Relaxed point defects in SnZnGeO5 (Pnnm)

Each is one defect in a periodic cell, named by the atoms that it adds and removes. Nearby atoms may have rearranged, and its site needn't be the most stable one. Unless it was free, the lattice is the bulk crystal's, which may come from another functional.

Ge in place of one O atom (Ge9O39Sn8Zn8, charge +2), loosely relaxed in r2SCAN:
64
Lattice="8.2787 0 6.1928 -8.2787 0 6.1928 0 -8.5638 6.1928" pbc="T T T"
Sn 0.023 -0.019 1.516
Zn -2.984 -1.165 3.131
O 0.7 -1.147 3.141
Ge 2.283 -2.079 3.223
O 3.342 -0.774 3.6
O 2.249 -3.271 4.574
O -1.708 -1.148 4.744
O -0.641 -3.604 6.074
O -3.384 -3.177 6.15
Ge -1.788 -2.264 6.135
Zn -1.263 -5.464 6.177
O 4.819 -3.035 6.166
O 0.741 -1.1 6.233
O -0.678 -7.32 6.253
Ge 1.542 -6.082 6.334
Zn 1.222 -3.039 6.272
O 1.732 -7.412 7.635
O -1.711 -1.342 7.66
O 6.586 -1.245 7.66
Sn -0.103 -0.046 7.737
Sn -4.132 -4.211 7.783
Sn 4.173 -4.221 7.77
O -2.368 -5.327 7.865
O 2.357 -3.105 7.898
O -5.861 -2.981 7.864
O -3.342 -7.766 9.033
Zn 3.028 -7.495 9.122
Ge -2.234 -6.458 9.245
Ge 5.889 -6.423 9.167
O 3.653 -5.565 9.234
O -5.084 -5.41 9.217
O -0.664 -7.371 9.305
O -3.545 -3.103 9.35
O 4.791 -3.112 9.33
O 0.659 -1.166 9.335
Zn -3.007 -1.112 9.314
Ge 2.19 -2.189 9.438
Zn -5.189 -7.612 9.575
O 3.326 -0.947 9.823
O 5.85 -5.559 10.745
O -2.482 -5.527 10.745
Sn 4.126 -4.355 10.781
Sn -4.18 -4.316 10.833
O 2.248 -3.394 10.778
Sn 0.034 -8.509 10.907
O -6.669 -7.12 10.861
O -1.81 -0.991 10.93
O 1.739 -7.254 10.979
O -0.769 -3.476 12.016
Ge -1.856 -2.141 12.306
O 0.689 -1.133 12.348
O -0.621 -7.321 12.424
O 3.47 -5.462 12.436
O -4.866 -5.363 12.43
Zn -1.156 -5.376 12.388
Zn 1.132 -3.102 12.438
Ge 1.909 -6.418 12.513
O 0.897 -5.093 13.133
O -2.267 -5.236 14.025
O 1.716 -7.327 14.105
O -3.296 -7.813 14.885
Ge 1.129 -5.475 15.205
O -0.731 -7.346 15.455
Sn -0.009 -8.473 17.089

Ge in place of one O atom (Ge9O39Sn8Zn8, charge +4), loosely relaxed in r2SCAN:
64
Lattice="8.2787 0 6.1928 -8.2787 0 6.1928 0 -8.5638 6.1928" pbc="T T T"
Sn 0.01 -0.057 1.571
Zn -3.004 -1.169 3.147
O 0.699 -1.13 3.185
Ge 2.296 -2.025 3.298
O 3.388 -0.786 3.732
O 2.211 -3.283 4.597
O -1.732 -1.136 4.74
O -0.591 -3.608 6.094
Zn -1.293 -5.41 6.155
O 3.064 -5.376 6.237
O -3.344 -3.159 6.168
O 4.751 -3.135 6.176
Ge -1.724 -2.237 6.152
O 0.619 -1.121 6.195
O -0.102 -7.001 6.266
Zn 1.244 -2.956 6.291
O 6.546 -1.19 7.64
O -1.709 -1.305 7.677
Sn -0.074 -0.007 7.725
O 1.912 -7.638 7.775
Sn 4.093 -4.259 7.818
Sn -4.081 -4.222 7.761
O -2.33 -5.313 7.872
O 2.292 -3.185 7.909
O -6.06 -3.111 8.013
Ge -7.113 -4.777 8.868
O -3.309 -7.751 8.987
Ge 5.967 -6.433 9.188
O -5.174 -5.372 9.163
O -0.642 -7.33 9.271
Ge -2.236 -6.442 9.255
O 3.526 -5.521 9.291
O -3.638 -3.083 9.342
O 4.815 -3.133 9.322
O 0.614 -1.207 9.328
Zn -2.981 -1.105 9.304
Zn 3.087 -7.46 9.412
Ge 2.169 -2.186 9.403
O 3.32 -0.929 9.572
O -6.447 -7.42 10.831
O 5.843 -5.573 10.757
O -2.584 -5.538 10.769
Sn -4.26 -4.338 10.816
Sn 4.132 -4.32 10.798
O 2.277 -3.301 10.81
Sn -0.018 -8.465 10.915
O 1.686 -7.205 10.945
O -1.841 -0.929 11.002
O -0.827 -3.468 12.052
Ge -1.938 -2.152 12.325
O -0.649 -7.276 12.428
Zn -1.219 -5.375 12.387
O 3.468 -5.443 12.436
Zn 1.079 -3.092 12.357
O 0.671 -1.098 12.374
Ge -6.377 -6.765 12.453
Ge 1.914 -6.433 12.509
O 0.916 -5.08 13.13
O 1.79 -7.549 13.893
O -2.363 -5.285 14.002
O -3.297 -7.788 14.989
Zn 3.067 -7.594 15.416
O -0.665 -7.327 15.495
Sn 0.004 -8.52 17.05

Ge in place of one O atom (Ge9O39Sn8Zn8, charge +3, atomic moments summing to 0.7 μB), loosely relaxed in r2SCAN:
64
Lattice="8.2787 0 6.1928 -8.2787 0 6.1928 0 -8.5638 6.1928" pbc="T T T"
Sn 0.004 -0.044 1.548
Ge 2.279 -2.066 3.229
Zn -2.993 -1.175 3.151
O 0.696 -1.142 3.159
O 3.35 -0.791 3.657
O 2.233 -3.276 4.569
O -1.691 -1.162 4.744
O -0.591 -3.616 6.1
O -3.346 -3.185 6.146
Ge -1.751 -2.276 6.139
Zn -1.324 -5.438 6.174
O 4.793 -3.073 6.166
O 0.745 -1.061 6.232
O -0.451 -7.196 6.26
Ge 1.674 -6.362 6.299
Zn 1.254 -2.96 6.26
O 6.561 -1.221 7.649
O 1.794 -7.497 7.697
O -1.709 -1.335 7.654
Sn -0.114 -0.031 7.738
Sn -4.122 -4.186 7.776
Sn 4.141 -4.231 7.778
O -2.373 -5.324 7.868
O 2.332 -3.128 7.895
O -5.868 -2.973 7.872
O -3.323 -7.776 9.003
Ge -2.245 -6.453 9.249
Ge 5.903 -6.43 9.172
O 3.609 -5.549 9.244
O -5.107 -5.398 9.184
Zn 3.046 -7.491 9.254
O -0.659 -7.351 9.298
O 4.793 -3.118 9.325
O 0.638 -1.176 9.325
Zn -3.004 -1.117 9.319
Zn -5.189 -7.612 9.442
O -3.533 -3.104 9.355
Ge 2.172 -2.19 9.425
O 3.311 -0.939 9.752
O 5.84 -5.561 10.743
O -2.537 -5.541 10.756
Sn -4.214 -4.315 10.814
Sn 4.118 -4.34 10.784
O 2.247 -3.369 10.785
Sn 0.019 -8.487 10.91
O -6.585 -7.237 10.881
O 1.729 -7.236 10.973
O -1.832 -0.96 10.968
O -0.787 -3.471 12.033
Ge -1.89 -2.15 12.314
O -0.625 -7.295 12.429
O -4.967 -5.363 12.42
Zn -1.19 -5.367 12.378
O 3.474 -5.446 12.435
Zn 1.124 -3.086 12.425
O 0.67 -1.122 12.362
Ge 1.92 -6.405 12.503
O 0.914 -5.071 13.134
O -2.307 -5.261 14.008
O 1.708 -7.306 14.087
O -3.306 -7.812 14.933
Ge 1.127 -5.373 15.112
O -0.726 -7.352 15.476
Sn -0.012 -8.503 17.07

Ge in place of one Zn atom (Ge9O40Sn8Zn7, charge +2), loosely relaxed in r2SCAN:
64
Lattice="8.2787 0 6.1928 -8.2787 0 6.1928 0 -8.5638 6.1928" pbc="T T T"
Sn -0.07 -0.07 1.519
O 0.606 -1.246 3.097
O 3.235 -0.775 3.103
O 2.303 -3.184 4.57
O -1.88 -1.084 4.735
Sn -0.069 -0.069 4.674
O -0.862 -3.438 6.012
O -0.579 -7.372 6.228
Ge 1.907 -6.46 6.243
Zn -1.125 -5.39 6.23
Zn 1.087 -3.18 6.2
O -3.553 -3.098 6.199
O 4.725 -3.097 6.185
Ge -1.981 -2.146 6.171
O 0.703 -1.181 6.168
O 0.836 -5.146 6.473
O -1.816 -1.119 7.638
O 6.4 -1.089 7.652
Sn 0.011 -0.027 7.677
O 1.942 -7.514 7.772
O -2.336 -5.334 7.847
Sn -4.174 -4.305 7.79
Sn 4.085 -4.319 7.771
O -5.974 -3.179 7.814
O 2.323 -3.203 7.833
O -3.281 -7.7 9.286
O 4.855 -7.696 9.282
Ge 3.034 -7.485 9.289
O -0.596 -7.36 9.289
Ge -2.187 -6.384 9.289
Ge 6.064 -6.392 9.287
O 3.335 -5.612 9.289
O -4.869 -5.46 9.289
O 4.764 -3.202 9.29
O -3.624 -3.043 9.29
Ge -6.089 -2.201 9.29
Ge 2.196 -2.182 9.29
Zn -2.986 -1.16 9.288
O 0.612 -1.219 9.289
Zn 5.205 -1.125 9.29
O 3.275 -0.849 9.294
O -2.338 -5.338 10.733
O 2.321 -3.208 10.744
O 1.942 -7.512 10.808
O 5.872 -5.459 10.775
Sn -4.174 -4.306 10.788
Sn 4.085 -4.321 10.807
O -1.818 -1.116 10.939
Sn 0.011 -0.025 10.9
O -6.489 -7.444 10.958
O 0.836 -5.146 12.117
Ge 1.908 -6.461 12.338
Zn -1.124 -5.39 12.349
O -0.578 -7.372 12.351
O -4.779 -5.53 12.385
O 3.5 -5.531 12.388
Zn 1.088 -3.178 12.378
Ge -1.982 -2.145 12.404
O 0.703 -1.179 12.409
O -0.862 -3.436 12.556
O 1.791 -7.449 13.814
O -2.405 -5.455 13.994
O -0.72 -7.423 15.481
Zn 3.036 -7.447 15.483

Sn in place of one O atom (Ge8O39Sn9Zn8, charge +2), loosely relaxed in r2SCAN:
64
Lattice="8.2787 0 6.1928 -8.2787 0 6.1928 0 -8.5638 6.1928" pbc="T T T"
Sn 0.031 -0.033 1.515
O 0.717 -1.155 3.137
Zn -2.991 -1.148 3.143
Ge 2.308 -2.078 3.229
O 3.354 -0.776 3.635
O 2.251 -3.293 4.571
O -1.707 -1.16 4.737
O -0.634 -3.621 6.063
Ge -1.769 -2.268 6.138
Zn -1.271 -5.472 6.184
O -3.373 -3.181 6.162
O 4.811 -3.021 6.167
O 0.715 -1.137 6.215
O -0.663 -7.32 6.259
Zn 1.231 -3.054 6.285
Ge 1.561 -6.082 6.367
O 1.749 -7.432 7.635
O -1.696 -1.351 7.666
O 6.585 -1.242 7.665
Sn -0.078 -0.05 7.725
Sn -4.13 -4.224 7.791
Sn 4.183 -4.211 7.775
O -2.354 -5.317 7.876
O 2.366 -3.102 7.907
O -5.888 -3.019 7.883
O -3.339 -7.762 9.006
Zn 3.015 -7.499 9.152
Ge -2.225 -6.466 9.242
Ge 5.859 -6.427 9.161
O 3.68 -5.57 9.239
O -0.656 -7.381 9.298
O -5.049 -5.411 9.251
O 4.788 -3.102 9.34
O 0.659 -1.169 9.339
Zn -2.995 -1.109 9.307
O -3.565 -3.089 9.352
Ge 2.201 -2.174 9.441
Zn -5.219 -7.586 9.476
O 3.318 -0.914 9.82
O 5.856 -5.566 10.745
O -2.456 -5.533 10.745
O -6.695 -7.074 10.841
Sn 4.133 -4.353 10.793
Sn -4.146 -4.326 10.842
O 2.264 -3.384 10.775
Sn 0.038 -8.521 10.901
O -1.815 -0.973 10.931
O 1.738 -7.26 10.964
O -0.792 -3.467 12.009
Ge -1.863 -2.126 12.305
O 0.695 -1.136 12.338
O -0.635 -7.346 12.414
O 3.469 -5.467 12.442
O -4.85 -5.362 12.441
Zn -1.143 -5.388 12.375
Zn 1.117 -3.12 12.41
Ge 1.905 -6.435 12.513
O 0.868 -5.104 13.054
O 1.739 -7.414 14.037
O -2.258 -5.234 14.023
O -3.312 -7.822 14.87
O -0.738 -7.341 15.446
Sn 0.95 -5.255 15.389
Sn -0.008 -8.471 17.083

Sn in place of one O atom (Ge8O39Sn9Zn8, charge +4), loosely relaxed in r2SCAN:
64
Lattice="8.2787 0 6.1928 -8.2787 0 6.1928 0 -8.5638 6.1928" pbc="T T T"
Sn 0.034 -0.035 1.599
Zn -2.992 -1.192 3.162
O 0.71 -1.151 3.187
Ge 2.309 -2.052 3.28
O 3.388 -0.823 3.781
O 2.209 -3.319 4.582
O -1.687 -1.217 4.763
Zn -1.298 -5.431 6.22
O 3.104 -5.403 6.244
O -0.571 -3.638 6.159
O -3.323 -3.192 6.218
O 4.718 -3.094 6.226
Ge -1.712 -2.277 6.2
O -0.062 -6.988 6.28
Zn 1.266 -2.967 6.285
O 0.693 -1.105 6.253
O -1.694 -1.314 7.701
O 6.521 -1.092 7.663
O 1.941 -7.638 7.789
Sn 4.089 -4.274 7.844
Sn -4.105 -4.24 7.807
O -2.392 -5.431 7.897
O 2.219 -3.339 7.94
O -5.99 -3.098 7.985
O 3.319 -0.962 9.056
Ge 5.901 -6.437 9.227
O -5.077 -5.412 9.248
O -0.611 -7.329 9.304
O 3.599 -5.557 9.339
Ge 2.161 -2.197 9.335
Zn -2.982 -1.119 9.322
O -3.277 -7.775 9.44
Zn 3.087 -7.499 9.443
Ge -2.208 -6.44 9.36
O -3.581 -3.09 9.361
O 4.826 -3.146 9.352
O 0.617 -1.196 9.353
O -6.427 -7.456 10.83
O 5.852 -5.581 10.806
O -2.477 -5.427 10.814
Sn -4.209 -4.322 10.847
Sn 4.146 -4.31 10.838
O 2.339 -3.189 10.821
Sn -0.01 -8.511 10.939
O 1.706 -7.258 10.968
O -1.87 -0.883 11.037
O -0.853 -3.382 12.116
O -0.65 -7.3 12.434
Zn -1.186 -5.331 12.422
Zn 1.086 -3.057 12.363
Ge -1.98 -2.092 12.373
O 0.691 -1.069 12.4
Ge -6.342 -6.785 12.457
Ge 1.867 -6.389 12.483
O 3.437 -5.429 12.454
O 0.841 -5.027 12.987
Sn -0.084 -8.561 13.946
O 1.691 -7.332 14.007
O -2.363 -5.295 14.028
O -3.314 -7.815 14.987
Sn 0.992 -4.986 15.214
Zn 3.107 -7.609 15.423
O -0.708 -7.336 15.53
Sn -0.014 -8.525 17.076

Sn in place of one O atom (Ge8O39Sn9Zn8, charge +6), loosely relaxed in r2SCAN:
64
Lattice="8.2787 0 6.1928 -8.2787 0 6.1928 0 -8.5638 6.1928" pbc="T T T"
Sn -0.192 -0.144 1.573
O 0.774 -1.095 3.086
Zn -3.02 -1.036 3.234
O 2.307 -2.977 4.486
O -1.782 -0.998 4.714
O -0.81 -3.534 5.773
Ge 1.699 -6.11 5.948
Ge -1.621 -2.064 6.136
Zn 1.144 -3.093 6.21
O 4.687 -3.055 6.191
O -3.508 -2.881 6.196
Sn -5.259 -1.499 6.21
O 0.443 -1.263 6.177
O -0.287 -7.316 6.297
Zn -1.165 -5.371 6.289
O 0.815 -5.035 6.911
O -5.914 -3.077 7.576
O -1.644 -1.243 7.724
O 6.37 -1.127 7.655
Sn 0.072 -0.007 7.727
Sn -4.094 -4.257 7.751
Sn 4.019 -4.284 7.786
O -2.319 -5.256 7.891
O 2.376 -2.94 7.877
O -5.201 -0.618 8.111
O -3.395 -7.704 9.06
Ge -5.9 -2.067 9.131
O -3.868 -2.765 9.234
Zn -5.261 -7.267 9.275
O -0.673 -7.346 9.264
Ge 6.02 -6.497 9.308
Ge -2.262 -6.39 9.292
O 3.354 -5.455 9.306
O -4.884 -5.297 9.255
O 4.474 -2.942 9.334
Zn -2.762 -1.137 9.296
O 0.903 -1.084 9.343
Zn 3.13 -7.438 9.426
Ge 2.433 -2.137 9.463
O 4.966 -7.877 9.559
O 3.332 -0.824 10.475
O -2.441 -5.341 10.729
O -6.538 -7.235 10.827
O 5.928 -5.455 10.763
Sn 4.204 -4.364 10.801
Sn -4.192 -4.165 10.761
Sn 0.017 -8.49 10.889
O 1.934 -7.652 10.946
Sn 0.054 0.001 10.873
O 2.371 -3.134 11.015
O -1.622 -1.204 10.995
O 0.772 -5.382 12.151
O -4.927 -5.375 12.297
O -0.729 -7.45 12.447
Ge 2.021 -6.536 12.368
Zn -1.249 -5.534 12.418
O 3.542 -5.49 12.403
Zn 0.898 -3.526 12.368
Ge -1.996 -2.21 12.428
O 0.953 -1.08 12.428
O -0.941 -3.541 12.672
O 1.904 -7.547 13.842
O -2.534 -5.496 14.047
O -0.668 -7.411 15.503

Sn in place of one O atom (Ge8O39Sn9Zn8, charge +3, atomic moments summing to 0.7 μB), loosely relaxed in r2SCAN:
64
Lattice="8.2787 0 6.1928 -8.2787 0 6.1928 0 -8.5638 6.1928" pbc="T T T"
Sn 0.039 -0.025 1.569
Zn -2.987 -1.173 3.159
O 0.706 -1.165 3.166
Ge 2.298 -2.076 3.258
O 3.365 -0.804 3.675
O 2.237 -3.308 4.589
O -1.674 -1.238 4.764
Zn -1.337 -5.468 6.219
O -0.596 -3.664 6.158
O -3.341 -3.208 6.208
O 4.755 -3.025 6.221
Ge -1.733 -2.3 6.194
O -0.387 -7.168 6.278
Ge 1.717 -6.394 6.3
Zn 1.249 -3.011 6.282
O 0.729 -1.118 6.254
O 1.836 -7.509 7.712
O -1.686 -1.341 7.695
O 6.526 -1.101 7.677
Sn -4.117 -4.252 7.813
Sn 4.145 -4.259 7.816
Sn -0.074 -0.026 7.756
O -2.409 -5.437 7.903
O 2.257 -3.303 7.927
O -5.963 -3.108 7.959
Ge 5.903 -6.443 9.208
O 3.308 -0.933 9.193
Zn 3.044 -7.489 9.302
O -0.612 -7.347 9.321
O 3.612 -5.554 9.3
O -5.05 -5.417 9.267
O -3.568 -3.087 9.349
Zn -2.988 -1.113 9.316
Zn -5.195 -7.589 9.418
Ge -2.191 -6.442 9.367
O 4.815 -3.129 9.351
Ge 2.166 -2.204 9.35
O 0.623 -1.2 9.363
O -3.28 -7.759 9.5
O 5.841 -5.576 10.781
O -2.392 -5.379 10.784
Sn 4.135 -4.328 10.815
O 2.322 -3.234 10.816
Sn 0.008 -8.534 10.932
O -6.559 -7.28 10.882
Sn -4.155 -4.302 10.858
O 1.73 -7.286 10.972
O -1.85 -0.928 11
O -0.83 -3.403 12.162
O -0.654 -7.341 12.434
O 3.458 -5.454 12.448
O -4.904 -5.399 12.433
Zn -1.152 -5.359 12.418
Zn 1.098 -3.08 12.394
Ge -1.936 -2.085 12.375
O 0.693 -1.11 12.393
Ge 1.901 -6.427 12.492
O 0.863 -5.073 12.987
O 1.708 -7.338 14.044
O -2.291 -5.267 14.05
O -3.315 -7.812 14.948
Sn 0.995 -5.109 15.241
O -0.717 -7.352 15.506
Sn -0.01 -8.513 17.099

Sn in place of one O atom (Ge8O39Sn9Zn8, charge +5, atomic moments summing to 0.7 μB), loosely relaxed in r2SCAN:
64
Lattice="8.2787 0 6.1928 -8.2787 0 6.1928 0 -8.5638 6.1928" pbc="T T T"
Sn -0.189 -0.147 1.575
O 0.696 -1.153 3.106
Zn -3.025 -1.037 3.22
O 2.303 -2.998 4.504
O -1.81 -0.984 4.728
O -0.821 -3.525 5.779
Ge 1.775 -6.246 6.089
Ge -1.661 -2.071 6.139
Zn 1.13 -3.122 6.2
O 4.707 -3.057 6.182
O -3.498 -2.895 6.19
Sn -5.218 -1.362 6.194
O 0.445 -1.267 6.185
O -0.358 -7.34 6.295
Zn -1.155 -5.377 6.27
O 0.815 -5.052 6.838
O -5.894 -3.038 7.583
Sn -4.102 -4.25 7.745
O -1.674 -1.23 7.72
O 6.365 -1.134 7.656
Sn 0.064 -0.012 7.733
Sn 4.043 -4.285 7.779
O -2.305 -5.232 7.882
O 2.385 -2.956 7.864
O -5.27 -0.591 8.237
O -3.363 -7.683 9.04
O -4.875 -5.313 9.249
O -3.866 -2.781 9.244
Ge -5.931 -2.065 9.162
Zn -5.249 -7.302 9.302
O -0.652 -7.334 9.27
Ge 6.019 -6.497 9.313
Ge -2.24 -6.371 9.279
O 3.365 -5.46 9.301
O 4.514 -2.973 9.322
Zn -2.78 -1.139 9.309
O 0.845 -1.115 9.337
Zn 3.104 -7.435 9.401
Ge 2.405 -2.13 9.436
O 4.962 -7.869 9.567
O 3.319 -0.795 10.309
O -2.427 -5.331 10.722
O -6.554 -7.237 10.836
O 5.926 -5.45 10.763
Sn 4.196 -4.356 10.804
Sn -4.206 -4.183 10.772
Sn 0.011 -8.501 10.891
O 1.93 -7.657 10.957
O 2.393 -3.1 11.001
O -1.629 -1.209 10.987
O 0.795 -5.352 12.131
O -4.891 -5.384 12.317
O -0.706 -7.436 12.449
Ge 2.016 -6.534 12.372
Zn -1.222 -5.515 12.41
O 3.541 -5.494 12.402
Zn 0.945 -3.492 12.37
Ge -1.979 -2.211 12.425
O 0.934 -1.089 12.427
O -0.907 -3.53 12.667
O 1.893 -7.536 13.854
O -2.509 -5.497 14.048
O -0.671 -7.409 15.502
Sn 0.052 -8.557 17.072

Sn in place of one Zn atom (Ge8O40Sn9Zn7, charge +2), loosely relaxed in r2SCAN:
64
Lattice="8.2787 0 6.1928 -8.2787 0 6.1928 0 -8.5638 6.1928" pbc="T T T"
Sn -0.083 -0.032 1.5
O 0.656 -1.175 3.097
O 2.332 -3.178 4.569
O -1.85 -1.111 4.73
Sn -0.083 -0.033 4.693
O -0.634 -7.369 6.199
Ge 1.942 -6.427 6.153
Zn -1.114 -5.386 6.218
O 0.849 -5.123 6.238
O -0.856 -3.421 6.193
O -3.544 -3.054 6.213
Zn 1.101 -3.15 6.201
O 4.734 -3.054 6.172
Ge -1.962 -2.115 6.205
O 0.696 -1.163 6.168
O -1.813 -1.06 7.642
O 1.854 -7.47 7.659
O 6.429 -1.113 7.657
Sn 0.025 -0.006 7.689
O -2.33 -5.366 7.833
Sn -4.139 -4.297 7.792
Sn 4.131 -4.25 7.764
O -5.946 -3.176 7.817
O 2.325 -3.202 7.832
O -3.265 -7.718 9.29
Sn 3.036 -7.456 9.289
O -0.587 -7.341 9.289
Ge -2.188 -6.386 9.289
Ge 6.153 -6.342 9.288
O -4.841 -5.459 9.289
O 3.389 -5.474 9.289
O -3.496 -3.092 9.289
O 4.82 -3.148 9.29
Ge -6.103 -2.212 9.29
Ge 2.181 -2.179 9.29
Zn -2.931 -1.189 9.29
O 0.6 -1.225 9.289
Zn 5.216 -1.128 9.29
O -4.963 -0.868 9.293
O 3.279 -0.862 9.291
O -2.328 -5.365 10.745
O 2.325 -3.204 10.746
O 5.916 -5.393 10.765
Sn -4.137 -4.297 10.786
Sn 4.131 -4.251 10.815
O -6.45 -7.479 10.927
O 1.853 -7.468 10.919
O -1.814 -1.057 10.937
Sn 0.025 -0.005 10.889
O 0.848 -5.121 12.349
O -0.63 -7.367 12.38
Ge 1.94 -6.427 12.427
O -4.742 -5.512 12.397
O 3.535 -5.512 12.375
Zn -1.114 -5.385 12.36
O -0.856 -3.419 12.383
Zn 1.101 -3.149 12.378
Ge -1.962 -2.114 12.373
O 0.695 -1.162 12.409
O 1.83 -7.483 13.843
O -2.362 -5.39 14.006
O -3.268 -7.688 15.479
Zn 3.059 -7.457 15.482
O -0.614 -7.345 15.481
